Relaxed structures from a DFT study of the I2 stacking fault on (0001) in a random wurtzite Ga0.917B0.083N alloy

They can include metastable forms and reference structures, such as a clean host or a free molecule. Learned potentials proposed many of the starting structures, and made any amorphous part.

The alloy (B6Ga66N72), relaxed in r2SCAN:
144
Lattice="9.392 -5.4225 0 0 10.8449 0 1.5653 -0.9037 15.3205" pbc="T T T"
Ga 7.85 -4.515 0.346
Ga 6.288 -1.721 0.338
Ga 1.596 0.913 0.272
Ga 4.748 0.933 0.285
B 7.89 0.943 0.316
Ga 3.151 3.58 0.262
Ga 6.322 3.564 0.343
Ga 4.695 6.314 0.313
Ga 3.121 9.024 0.344
Ga 9.374 -1.748 0.352
Ga 9.342 3.51 0.364
Ga 1.453 6.315 0.397
N 8.026 1.025 2.091
N 1.575 0.863 2.22
N 4.699 0.955 2.246
N 3.105 3.633 2.21
N 6.277 -1.769 2.258
N 9.384 -1.828 2.269
N 9.391 3.336 2.321
N 6.273 3.631 2.257
N 4.652 6.341 2.253
N 7.87 6.3 2.292
N 3.131 9.024 2.267
N 1.329 6.41 2.359
Ga 7.858 -0.807 2.817
Ga 6.358 1.803 2.828
B 9.384 1.785 2.815
Ga 6.264 -3.604 2.88
Ga 4.688 -0.878 2.879
Ga 3.095 1.836 2.927
Ga 1.529 4.508 2.934
Ga 4.691 4.519 2.869
Ga 7.874 4.46 2.901
Ga 3.04 7.22 2.909
Ga 1.528 9.872 2.869
Ga 9.445 -3.617 2.951
N 9.358 1.752 4.494
N 6.274 -3.598 4.816
N 4.662 -0.864 4.814
N 7.814 -0.899 4.757
N 6.26 1.826 4.789
N 4.688 4.525 4.798
N 7.859 4.555 4.821
N 1.546 9.932 4.797
N 9.617 -3.527 4.933
N 2.915 1.938 4.892
N 1.554 4.247 4.897
N 3.066 7.194 4.857
Ga 7.889 -2.703 5.426
Ga 6.269 0.01 5.437
Ga 9.405 -0.034 5.359
Ga 3.076 0.057 5.431
B 1.563 2.69 5.449
Ga 4.652 2.718 5.435
Ga 7.883 2.713 5.395
Ga 6.258 5.422 5.448
Ga 1.456 8.122 5.415
Ga 9.428 -5.415 5.526
Ga 3.082 5.345 5.458
Ga 4.664 8.143 5.452
N 1.565 2.669 7.109
N 3.126 0.006 7.349
N 9.372 0.028 7.307
N 7.826 -2.75 7.36
N 6.313 0.038 7.371
N 4.761 2.724 7.368
N 8.053 2.831 7.369
N 3.091 5.436 7.38
N 6.253 5.401 7.384
N 4.643 8.155 7.392
N 1.295 8.256 7.426
N 9.379 5.153 7.49
Ga 9.422 -1.812 7.902
Ga 6.264 -1.788 8.016
Ga 1.536 0.866 7.968
Ga 4.705 0.899 7.981
Ga 7.868 1.004 8.026
Ga 3.122 3.581 7.953
Ga 6.374 3.591 8.038
B 9.328 3.574 7.961
Ga 4.685 6.32 8.007
Ga 7.843 6.267 8.015
Ga 1.514 6.382 7.983
Ga 3.021 9.055 8.003
N 9.403 -1.763 9.85
N 9.178 3.486 9.761
N 7.828 -4.502 9.936
N 1.556 0.895 9.912
N 4.695 0.893 9.884
N 3.18 3.577 9.909
N 1.573 6.327 9.901
N 4.73 6.295 9.935
N 3.08 9.049 9.941
N 6.276 -1.735 9.958
N 7.814 1.165 9.985
N 6.485 3.471 10.005
Ga 4.689 -2.707 10.548
Ga 9.359 0.066 10.512
B 7.838 2.705 10.472
Ga 9.366 5.33 10.478
Ga 3.13 5.407 10.543
Ga 1.461 8.142 10.505
Ga 7.848 -2.682 10.555
Ga 3.161 0.026 10.599
Ga 6.263 0.106 10.613
Ga 1.555 2.723 10.555
Ga 4.766 2.653 10.589
Ga 6.309 5.359 10.566
N 7.873 2.715 12.176
N 9.444 -5.42 12.428
N 9.347 0.015 12.42
N 7.823 -2.656 12.5
N 1.541 2.739 12.487
N 3.122 5.379 12.478
N 6.261 5.38 12.494
N 1.586 8.14 12.452
N 4.698 8.123 12.476
N 3.364 0.127 12.566
N 6.07 0.158 12.581
N 4.708 2.453 12.555
Ga 6.299 3.517 13.028
Ga 9.384 3.607 13.045
Ga 7.851 -4.508 13.092
Ga 3.154 -1.767 13.106
Ga 6.218 -1.737 13.106
Ga 1.633 0.92 13.092
B 4.72 0.907 13.111
Ga 7.818 0.947 13.091
Ga 3.168 3.549 13.114
Ga 1.528 6.303 13.112
Ga 4.683 6.305 13.117
Ga 9.39 -1.735 13.172
N 4.735 0.891 14.767
N 7.849 -4.472 15.032
N 6.246 -1.799 15.029
N 1.564 0.95 15.018
N 3.142 3.621 15.038
N 6.325 3.566 14.976
N 9.406 3.614 14.997
N 3.082 8.992 15.042
N 9.408 -1.52 15.14
N 8.069 0.795 15.093
N 10.741 0.769 15.062
N 4.631 6.293 15.054

The alloy (B6Ga66N72), relaxed in r2SCAN:
144
Lattice="9.392 -5.4225 0 0 10.8449 0 -1.5653 -0.9037 15.3301" pbc="T T T"
Ga 7.836 -4.523 0.328
Ga 3.118 -1.813 0.334
Ga 6.293 -1.727 0.346
Ga 1.583 0.925 0.284
Ga 4.753 0.922 0.257
B 7.883 0.927 0.276
Ga 3.155 3.586 0.256
Ga 6.319 3.556 0.337
Ga -0.024 3.685 0.343
Ga 4.711 6.321 0.327
Ga 9.335 3.51 0.362
Ga 1.451 6.334 0.38
N 8.038 0.997 2.136
N 1.547 0.896 2.249
N 4.716 0.929 2.2
N 3.116 3.643 2.207
N 7.842 -4.575 2.261
N 3.122 -1.8 2.253
N 6.289 -1.785 2.27
N 0.001 3.613 2.257
N 6.263 3.603 2.251
N 4.688 6.356 2.277
N 1.331 6.459 2.331
N -0.013 8.763 2.321
Ga 6.361 1.771 2.814
B -0.031 7.21 2.809
Ga 1.518 -0.955 2.866
Ga 4.691 -0.89 2.866
Ga 7.864 -0.858 2.892
Ga -0.032 1.827 2.93
Ga 3.138 1.823 2.883
Ga 7.854 4.438 2.898
Ga 4.705 4.523 2.878
Ga 1.537 4.576 2.866
Ga 3.059 7.237 2.885
Ga 6.308 -3.603 2.952
N -0.066 7.183 4.527
N 1.525 -0.869 4.798
N 4.681 -0.919 4.795
N 6.277 1.732 4.764
N 3.122 1.838 4.825
N 1.57 4.529 4.791
N 4.73 4.546 4.811
N 7.831 4.502 4.818
N 3.141 7.233 4.816
N 6.483 -3.53 4.932
N 7.815 -1.167 4.879
N -0.212 1.941 4.898
Ga 4.75 -2.727 5.442
B 7.828 -2.728 5.438
Ga 6.28 -0.084 5.44
Ga 3.128 0.005 5.439
Ga -0.042 0.066 5.442
Ga 7.803 2.69 5.425
Ga -0.049 5.388 5.364
Ga 1.495 8.115 5.361
Ga 1.512 2.734 5.45
Ga 4.752 2.72 5.453
Ga 3.135 5.415 5.455
Ga 6.305 5.418 5.518
N 7.823 -2.746 7.105
N -0.044 5.469 7.31
N 1.488 8.146 7.327
N 4.689 -2.763 7.372
N 0.003 0.013 7.357
N 3.175 0.039 7.374
N 6.237 0.002 7.371
N 1.625 2.739 7.38
N 4.92 2.836 7.406
N 7.587 2.834 7.442
N 3.123 5.398 7.388
N 6.254 5.15 7.489
Ga 6.285 -1.833 7.93
Ga -0.017 3.61 7.928
Ga 7.801 -4.553 7.967
Ga 3.114 -1.798 7.992
Ga 1.573 0.912 7.989
Ga 4.732 0.999 8.043
Ga 7.777 0.961 7.985
B 6.203 3.577 7.972
Ga 1.548 6.326 7.984
Ga 4.714 6.256 8.02
Ga -0.099 9.061 8.008
Ga 3.239 3.595 8.057
N 6.053 3.487 9.769
N 7.818 -4.526 9.914
N 6.269 -1.773 9.87
N 3.135 -1.739 9.943
N 1.563 0.899 9.891
N 7.837 0.904 9.904
N 0.044 3.589 9.895
N 1.595 6.298 9.918
N 4.696 6.337 9.94
N -0.044 9.052 9.945
N 4.679 1.164 9.999
N 3.35 3.472 10.018
Ga 6.229 0.063 10.51
B 4.704 2.704 10.484
Ga 7.728 2.721 10.504
Ga 6.238 5.331 10.484
Ga 0.001 5.411 10.546
Ga 4.708 -2.686 10.552
Ga 7.821 -2.699 10.558
Ga 0.03 0.028 10.603
Ga 3.126 0.101 10.614
Ga 1.629 2.659 10.591
Ga 3.173 5.361 10.565
Ga 1.557 8.135 10.552
N 4.741 2.717 12.18
N 6.218 0.015 12.419
N 6.313 5.426 12.434
N 4.688 -2.656 12.495
N 7.806 -2.682 12.491
N 7.849 2.72 12.454
N -0.005 5.382 12.484
N 3.128 5.382 12.493
N 1.564 8.123 12.481
N 0.232 0.13 12.571
N 2.937 0.155 12.585
N 1.575 2.455 12.56
Ga 3.167 3.522 13.033
Ga 6.253 3.606 13.046
Ga 7.893 -4.501 13.099
Ga 3.088 -1.742 13.107
B 1.584 0.908 13.115
Ga 4.687 0.946 13.084
Ga 7.789 0.884 13.108
Ga 0.038 3.553 13.122
Ga 1.557 6.306 13.126
Ga 4.717 6.339 13.091
Ga 0.022 9.082 13.114
Ga 6.256 -1.738 13.164
N 1.601 0.892 14.775
N 4.718 -4.466 15.027
N 7.816 -4.467 15.026
N 3.121 -1.81 15.027
N 0.011 3.628 15.047
N 3.198 3.574 14.982
N 6.27 3.607 14.994
N 6.272 -1.521 15.134
N 4.943 0.788 15.088
N 7.601 0.769 15.059
N 1.51 6.295 15.064
N -0.056 9.001 15.053

The alloy (B6Ga66N72), relaxed in r2SCAN:
144
Lattice="9.392 -5.4225 0 0 10.8449 0 0 1.8075 15.3329" pbc="T T T"
Ga 9.371 -1.742 0.346
Ga 1.593 0.907 0.265
Ga 4.755 0.923 0.252
B 7.891 0.933 0.279
Ga 3.144 3.588 0.276
Ga 6.315 3.559 0.334
Ga 4.701 6.314 0.303
Ga 7.837 6.317 0.319
Ga 3.122 9.032 0.34
Ga 6.305 -1.713 0.359
Ga 9.339 3.504 0.369
Ga 1.456 6.325 0.357
N 8.044 1.011 2.094
N 1.569 0.855 2.215
N 4.717 0.934 2.194
N 6.251 3.614 2.248
N 3.081 3.656 2.244
N 4.66 6.344 2.24
N 6.32 -1.75 2.297
N -0.001 3.598 2.259
N 7.838 6.261 2.252
N 1.324 6.445 2.306
N 3.129 9.046 2.264
N 9.38 3.305 2.352
B 9.369 1.732 2.742
Ga 6.357 1.783 2.8
Ga 4.699 -0.878 2.882
Ga 7.912 -0.799 2.902
Ga 0.005 1.784 2.875
Ga 3.129 1.814 2.87
Ga 7.851 4.432 2.905
Ga 4.689 4.528 2.889
Ga 1.49 4.592 2.925
Ga 3.05 7.234 2.871
Ga 6.272 7.241 2.878
Ga 1.517 9.87 2.9
N 9.356 1.532 4.663
N 6.267 1.777 4.742
N 4.707 -0.884 4.818
N 0 1.798 4.807
N 3.109 1.845 4.802
N 7.83 4.469 4.822
N 4.684 4.551 4.833
N 3.108 7.235 4.794
N 6.285 7.269 4.809
N 1.504 9.92 4.846
N 8.05 -0.801 4.891
N 1.353 4.654 4.88
Ga 6.326 -0.011 5.436
B 9.382 -0.007 5.358
Ga 7.874 2.609 5.378
Ga 4.726 2.712 5.422
Ga 1.526 2.779 5.428
Ga 1.46 8.04 5.374
Ga 4.678 8.133 5.442
Ga 7.865 -2.696 5.498
Ga 3.099 0.009 5.453
Ga 3.072 5.44 5.457
Ga 9.334 5.44 5.519
Ga 6.299 5.45 5.475
N 9.387 -0.017 7.067
N 1.569 2.725 7.348
N 7.812 2.708 7.33
N 1.505 8.144 7.326
N 3.074 0.025 7.394
N 6.26 -0.05 7.366
N 4.756 2.744 7.363
N 3.19 5.441 7.385
N 6.479 5.556 7.423
N 4.678 8.11 7.38
N 7.814 -2.97 7.482
N 9.138 5.56 7.494
Ga 9.364 -1.829 7.946
Ga 7.857 0.882 7.914
Ga 1.544 6.302 7.937
Ga 6.272 -1.875 8.014
Ga 1.468 0.938 8.031
Ga 4.701 0.919 8.015
Ga 3.149 3.612 7.981
Ga 6.311 3.709 8.028
Ga 9.339 3.663 7.986
B 7.763 6.295 8.001
Ga 3.099 9.025 7.985
Ga 4.797 6.309 8.061
N 7.614 6.208 9.773
N 6.259 -1.793 9.938
N 9.385 -1.811 9.902
N 7.838 0.941 9.861
N 3.134 3.605 9.887
N 1.61 6.293 9.902
N 0.009 9.038 9.906
N 3.158 9.005 9.922
N 1.523 0.923 9.961
N 4.711 0.977 9.959
N 6.249 3.877 9.992
N 4.913 6.186 10.022
Ga 7.803 -2.794 10.483
Ga 3.127 0.002 10.55
Ga 7.794 2.774 10.511
B 6.269 5.418 10.482
Ga 9.291 5.433 10.503
Ga 1.565 8.118 10.546
Ga 6.281 0.026 10.556
Ga 9.384 0.012 10.557
Ga 1.597 2.746 10.605
Ga 4.698 2.816 10.619
Ga 3.195 5.366 10.589
Ga 4.738 8.074 10.569
N 6.306 5.427 12.181
N 7.879 -2.707 12.436
N 7.783 2.725 12.419
N 3.134 -0.01 12.48
N 9.371 0.026 12.491
N 6.258 0.055 12.499
N 1.56 8.09 12.484
N 4.697 8.092 12.499
N 0.021 10.852 12.451
N 1.799 2.84 12.575
N 4.504 2.867 12.59
N 3.141 5.163 12.558
Ga 4.729 6.228 13.032
Ga 7.82 6.315 13.045
Ga 6.284 -1.792 13.098
Ga 1.589 0.942 13.108
Ga 4.657 0.968 13.111
Ga 0.067 3.632 13.101
B 3.152 3.622 13.118
Ga 9.354 3.595 13.105
Ga 6.255 3.658 13.087
Ga 1.605 6.259 13.117
Ga 3.121 9.019 13.12
Ga 7.825 0.973 13.168
N 3.168 3.607 14.779
N 9.386 -1.761 15.029
N 6.283 -1.749 15.039
N 4.691 0.899 15.034
N 1.576 6.332 15.041
N 4.754 6.276 14.982
N 7.838 6.312 14.997
N 1.51 11.697 15.048
N 7.845 1.193 15.136
N 6.51 3.503 15.089
N 9.172 3.482 15.054
N 3.072 9.011 15.057

The alloy (B6Ga66N72), relaxed in r2SCAN:
144
Lattice="9.392 -5.4225 0 0 10.8449 0 -1.5653 0.9037 15.3255" pbc="T T T"
Ga 7.845 -4.518 0.331
Ga 1.584 0.919 0.275
Ga 4.76 0.927 0.263
B 7.887 0.936 0.276
Ga 3.142 3.584 0.266
Ga 6.318 3.562 0.338
Ga -0.021 3.68 0.317
Ga 4.697 6.312 0.306
Ga 3.127 9.027 0.341
Ga 6.302 -1.716 0.354
Ga 9.339 3.513 0.362
Ga 1.455 6.321 0.391
N 8.042 1.018 2.136
N 1.545 0.881 2.233
N 4.731 0.94 2.208
N -0.008 3.594 2.214
N 3.079 3.636 2.227
N 4.655 6.33 2.241
N 3.147 -1.812 2.267
N 6.313 -1.768 2.286
N 6.258 3.624 2.253
N 7.849 6.286 2.269
N 1.337 6.432 2.348
N -0.004 8.769 2.318
Ga 6.369 1.802 2.835
B -0.006 7.216 2.818
Ga 4.713 -0.877 2.881
Ga 7.913 -0.829 2.879
Ga -0.013 1.837 2.941
Ga 3.13 1.804 2.871
Ga 1.477 4.532 2.923
Ga 4.675 4.511 2.877
Ga 7.855 4.457 2.899
Ga 3.062 7.222 2.903
Ga 6.258 7.226 2.884
Ga 1.536 9.882 2.861
N -0.011 7.212 4.499
N 1.558 -0.882 4.789
N 4.742 -0.886 4.815
N 3.114 1.795 4.797
N 6.303 1.812 4.8
N 4.635 4.497 4.808
N 7.833 4.552 4.822
N 3.116 7.185 4.846
N 6.239 7.223 4.813
N 8.049 -1.022 4.859
N -0.051 2.036 4.919
N 1.318 4.37 4.884
Ga 3.145 -1.801 5.435
Ga 6.343 -1.801 5.42
Ga 1.509 0.943 5.434
Ga 4.708 0.938 5.446
Ga 7.896 0.867 5.366
B -0.033 3.601 5.428
Ga 3.034 3.603 5.434
Ga 1.494 6.267 5.378
Ga 0.003 8.984 5.352
Ga 7.792 -4.493 5.519
Ga 6.247 3.655 5.477
Ga 4.71 6.291 5.501
N -0.052 3.581 7.083
N 7.849 0.946 7.308
N 1.615 6.297 7.342
N 0.011 9.004 7.302
N 3.171 -1.811 7.37
N 6.27 -1.79 7.351
N 1.499 0.872 7.36
N 4.702 0.996 7.394
N 3.099 3.615 7.351
N 6.24 3.869 7.447
N 4.901 6.193 7.466
N 7.566 6.177 7.501
Ga 1.503 2.714 7.908
Ga 0.013 5.375 7.922
Ga 7.807 -2.764 7.957
Ga 3.126 0.032 8.011
Ga 6.273 0.031 7.968
Ga 4.696 2.833 8.05
Ga 7.798 2.77 7.964
Ga 3.214 5.392 8.047
B 6.194 5.387 8.008
Ga 1.584 8.118 7.976
Ga 4.746 8.089 7.999
Ga -0.092 10.809 8.001
N 1.544 2.712 9.833
N 6.058 5.301 9.765
N 4.706 -2.694 9.926
N 7.839 -2.731 9.906
N 6.262 0.053 9.897
N 7.835 2.707 9.886
N 0.058 5.377 9.886
N 1.606 8.099 9.912
N -0.034 10.837 9.938
N 3.139 0.075 9.956
N 4.673 2.979 10.005
N 3.342 5.286 10.017
Ga 7.823 -0.896 10.542
Ga 6.224 1.886 10.522
B 4.696 4.515 10.483
Ga 7.73 4.523 10.502
Ga 6.244 7.142 10.48
Ga 0.005 7.209 10.526
Ga 4.708 -0.874 10.563
Ga 0.041 1.819 10.591
Ga 3.111 1.92 10.598
Ga 1.632 4.456 10.586
Ga 3.185 7.17 10.565
Ga 1.566 9.934 10.552
N 4.739 4.53 12.176
N 6.312 -3.609 12.427
N 6.219 1.832 12.425
N 7.806 -0.876 12.479
N 4.688 -0.849 12.502
N 7.85 4.527 12.45
N -0.006 7.187 12.465
N 3.132 7.19 12.494
N 1.568 9.928 12.479
N 0.238 1.931 12.56
N 2.933 1.966 12.574
N 1.576 4.256 12.551
Ga 3.163 5.326 13.028
Ga 6.254 5.415 13.042
Ga 4.72 -2.697 13.097
Ga 7.898 -2.696 13.081
Ga 0.027 0.041 13.109
Ga 3.089 0.068 13.107
B 1.587 2.714 13.11
Ga 7.795 2.691 13.109
Ga 4.685 2.759 13.081
Ga 0.04 5.359 13.105
Ga 1.553 8.111 13.117
Ga 6.259 0.073 13.156
N 1.603 2.699 14.773
N 4.717 -2.657 15.036
N 7.82 -2.665 15.005
N 3.125 0.001 15.029
N 0.013 5.436 15.028
N 3.189 5.37 14.976
N 6.271 5.418 14.992
N -0.047 10.802 15.047
N 6.275 0.294 15.125
N 4.946 2.603 15.084
N 7.61 2.578 15.061
N 1.501 8.103 15.053

The alloy (B6Ga66N72), relaxed in r2SCAN:
144
Lattice="9.392 -5.4225 0 0 10.8449 0 0 -1.8075 15.324" pbc="T T T"
Ga 7.844 -4.517 0.334
Ga 3.12 -1.812 0.341
Ga 9.369 -1.735 0.319
Ga 1.584 0.914 0.278
Ga 4.757 0.925 0.258
B 7.889 0.937 0.284
Ga 3.145 3.587 0.27
Ga 6.318 3.563 0.339
Ga 4.698 6.31 0.311
Ga 6.306 -1.712 0.357
Ga 9.339 3.514 0.363
Ga 1.45 6.322 0.389
N 8.041 1.019 2.119
N 9.384 -1.809 2.216
N 1.547 0.872 2.239
N 4.723 0.933 2.201
N 3.088 3.64 2.234
N 4.659 6.327 2.25
N 7.854 -4.554 2.276
N 3.128 -1.802 2.267
N 6.319 -1.756 2.289
N 9.381 3.347 2.316
N 6.259 3.619 2.254
N 1.326 6.434 2.344
Ga 6.365 1.788 2.812
B 9.372 1.801 2.812
Ga 6.262 -3.605 2.881
Ga 1.513 -0.97 2.893
Ga 4.704 -0.885 2.876
Ga 7.917 -0.812 2.899
Ga 3.13 1.804 2.871
Ga 0.003 1.853 2.921
Ga 1.489 4.537 2.925
Ga 4.687 4.505 2.899
Ga 7.854 4.455 2.901
Ga 3.051 7.226 2.874
N 9.358 1.799 4.502
N 6.252 -3.595 4.811
N 1.499 -0.898 4.84
N 4.717 -0.917 4.806
N 3.116 1.79 4.796
N 6.293 1.765 4.759
N 4.677 4.483 4.847
N 7.822 4.558 4.822
N 3.094 7.188 4.798
N 9.383 -3.344 4.883
N 8.061 -0.984 4.897
N 1.353 4.382 4.888
Ga 1.479 6.284 5.347
Ga 7.853 -4.448 5.436
Ga 3.111 -1.822 5.429
Ga 6.339 -1.776 5.44
Ga 4.7 0.903 5.42
Ga 7.883 0.907 5.418
Ga 1.506 0.952 5.437
Ga 9.326 3.538 5.434
B 0.007 3.632 5.429
Ga 4.692 6.324 5.444
Ga 3.066 3.592 5.463
Ga 6.289 3.572 5.479
N 0.004 3.645 7.084
N 4.678 0.906 7.344
N 1.556 6.328 7.294
N 7.83 -4.515 7.36
N 3.078 -1.835 7.359
N 6.277 -1.718 7.387
N 1.508 0.863 7.361
N 7.822 1.157 7.399
N 6.469 3.47 7.446
N 3.187 3.586 7.402
N 4.731 6.321 7.378
N 9.13 3.44 7.453
Ga 7.862 -2.677 7.921
Ga 9.361 0.026 7.897
Ga 1.544 2.71 7.947
Ga 9.338 -5.514 8.007
Ga 4.705 -2.678 8.01
Ga 3.11 -0.009 7.968
Ga 6.28 0.122 8.032
B 7.768 2.664 7.965
Ga 3.132 5.426 7.978
Ga 6.303 5.366 7.998
Ga 1.476 8.113 8
Ga 4.787 2.677 8.062
N 7.622 2.581 9.759
N 0.007 5.401 9.834
N 9.383 -5.466 9.945
N 7.843 -2.659 9.862
N 3.128 -0.007 9.878
N 1.606 2.689 9.905
N 3.163 5.401 9.915
N 6.268 5.431 9.925
N 1.531 8.132 9.936
N 4.714 -2.633 9.956
N 6.246 0.267 9.993
N 4.91 2.574 10.023
Ga 6.286 -3.587 10.547
Ga 9.384 -3.616 10.544
Ga 7.795 -0.83 10.505
B 6.267 1.8 10.479
Ga 9.295 1.799 10.476
Ga 7.794 4.413 10.501
Ga 1.565 4.512 10.535
Ga 1.605 -0.892 10.606
Ga 4.695 -0.793 10.616
Ga 3.192 1.752 10.589
Ga 4.74 4.463 10.564
Ga 3.136 7.233 10.552
N 6.306 1.813 12.176
N 7.787 -0.882 12.411
N 7.87 4.518 12.443
N 0.023 7.232 12.432
N 6.259 -3.562 12.491
N 9.37 -3.59 12.481
N 1.557 4.482 12.472
N 4.694 4.48 12.495
N 3.136 7.219 12.479
N 1.802 -0.781 12.57
N 4.505 -0.747 12.586
N 3.139 1.547 12.554
Ga 4.73 2.614 13.026
Ga 7.821 2.696 13.042
Ga 4.659 -2.646 13.106
Ga 0.068 0.013 13.088
B 3.151 0.003 13.116
Ga 6.256 0.045 13.083
Ga 9.356 -0.02 13.108
Ga 1.603 2.649 13.105
Ga 3.118 5.403 13.122
Ga 6.281 5.437 13.1
Ga 1.589 8.171 13.103
Ga 7.825 -2.638 13.153
N 3.166 -0.011 14.777
N 6.282 -5.366 15.041
N 9.386 -5.374 15.013
N 4.691 -2.714 15.028
N 1.58 2.725 15.028
N 4.756 2.661 14.975
N 7.837 2.707 14.992
N 1.513 8.091 15.04
N 7.84 -2.415 15.12
N 6.511 -0.108 15.084
N 9.174 -0.131 15.057
N 3.068 5.394 15.059

The alloy (B6Ga66N72), relaxed in r2SCAN:
144
Lattice="9.392 -5.4225 0 0 10.8449 0 1.5653 0.9037 15.3261" pbc="T T T"
Ga 9.369 -1.739 0.315
Ga 1.584 0.917 0.274
Ga 4.754 0.925 0.262
B 7.887 0.937 0.279
Ga 3.141 3.582 0.269
Ga 6.317 3.562 0.338
Ga 4.701 6.313 0.311
Ga 7.846 6.328 0.334
Ga 3.124 9.03 0.337
Ga 6.306 -1.719 0.359
Ga 9.341 3.515 0.357
Ga 1.452 6.324 0.387
N 8.042 1.02 2.128
N 9.385 -1.82 2.211
N 1.546 0.876 2.229
N 4.714 0.932 2.208
N 3.076 3.626 2.233
N 4.664 6.332 2.248
N 6.321 -1.774 2.292
N 9.388 3.351 2.313
N 6.255 3.618 2.253
N 7.86 6.287 2.272
N 1.329 6.44 2.347
N 3.137 9.039 2.262
Ga 6.36 1.785 2.812
B 9.378 1.814 2.813
Ga 9.398 -3.578 2.932
Ga 4.713 -0.89 2.872
Ga 7.917 -0.823 2.886
Ga 3.116 1.793 2.895
Ga 1.479 4.54 2.917
Ga 4.67 4.506 2.875
Ga 7.856 4.453 2.893
Ga 3.058 7.227 2.883
Ga 6.275 7.221 2.901
Ga 1.529 9.885 2.875
N 9.364 1.827 4.522
N 4.746 -0.928 4.8
N 3.084 1.768 4.839
N 6.282 1.761 4.761
N 4.626 4.485 4.807
N 7.821 4.547 4.811
N 3.108 7.19 4.812
N 6.283 7.203 4.844
N 1.548 9.968 4.808
N 9.386 -3.361 4.895
N 8.061 -1.008 4.87
N 1.327 4.393 4.874
Ga 6.359 -1.808 5.428
B 9.389 -1.799 5.42
Ga 4.693 0.888 5.429
Ga 7.888 0.884 5.38
Ga 3.02 3.595 5.439
Ga 6.241 3.595 5.412
Ga 9.377 3.612 5.417
Ga 1.479 6.295 5.352
Ga 3.141 9.032 5.426
Ga 1.473 0.923 5.517
Ga 4.698 6.301 5.461
Ga 7.889 6.353 5.495
N 9.387 -1.803 7.076
N 7.846 0.993 7.338
N 6.237 3.607 7.338
N 1.55 6.374 7.301
N 6.309 -1.804 7.365
N 4.64 0.886 7.361
N 3.065 3.589 7.364
N 9.375 3.849 7.416
N 4.765 6.298 7.406
N 3.146 9.037 7.355
N 1.294 0.75 7.5
N 8.041 6.185 7.456
Ga 7.899 -2.747 7.933
Ga 9.39 -0.019 7.896
Ga 3.04 -0.005 8.019
Ga 6.27 0.04 7.995
Ga 1.473 2.661 7.959
Ga 4.664 2.709 7.971
Ga 7.838 2.818 8.031
Ga 3.128 5.425 7.991
B 9.326 5.379 7.983
Ga 4.727 8.137 7.995
Ga 1.535 8.196 7.967
Ga 6.363 5.381 8.057
N 9.387 0.026 9.844
N 9.183 5.287 9.765
N 7.848 -2.693 9.874
N 6.276 0.081 9.943
N 1.536 2.692 9.908
N 4.689 2.711 9.88
N 3.183 5.402 9.937
N 1.574 8.128 9.89
N 4.741 8.114 9.927
N 3.091 0.009 9.952
N 7.807 2.968 9.994
N 6.481 5.281 10.021
Ga 9.358 -3.715 10.483
Ga 7.838 -0.883 10.545
Ga 9.355 1.866 10.498
Ga 1.552 4.527 10.543
B 7.835 4.508 10.478
Ga 6.325 7.175 10.548
Ga 1.465 9.944 10.504
Ga 4.7 -0.893 10.554
Ga 3.155 1.837 10.593
Ga 6.253 1.916 10.615
Ga 4.766 4.465 10.602
Ga 3.14 7.23 10.552
N 7.873 4.522 12.178
N 9.436 -3.613 12.429
N 9.35 1.822 12.408
N 4.702 -0.911 12.481
N 7.82 -0.853 12.488
N 1.542 4.548 12.48
N 3.127 7.196 12.484
N 6.269 7.192 12.483
N 1.588 9.95 12.452
N 3.363 1.938 12.562
N 6.068 1.964 12.586
N 4.709 4.26 12.562
Ga 6.299 5.328 13.029
Ga 9.383 5.413 13.045
Ga 7.85 -2.697 13.098
Ga 3.156 0.044 13.105
Ga 6.224 0.067 13.109
Ga 1.63 2.727 13.083
B 4.717 2.717 13.115
Ga 7.821 2.754 13.081
Ga 3.169 5.362 13.107
Ga 1.528 8.113 13.107
Ga 4.691 8.116 13.12
Ga 9.386 0.07 13.155
N 4.731 2.698 14.774
N 7.85 -2.657 15.037
N 6.26 -0.002 15.032
N 1.558 2.758 15.007
N 3.144 5.437 15.031
N 6.319 5.373 14.979
N 9.401 5.419 14.994
N 3.082 10.804 15.042
N 9.404 0.294 15.124
N 8.075 2.601 15.086
N 10.737 2.579 15.057
N 4.636 8.104 15.058
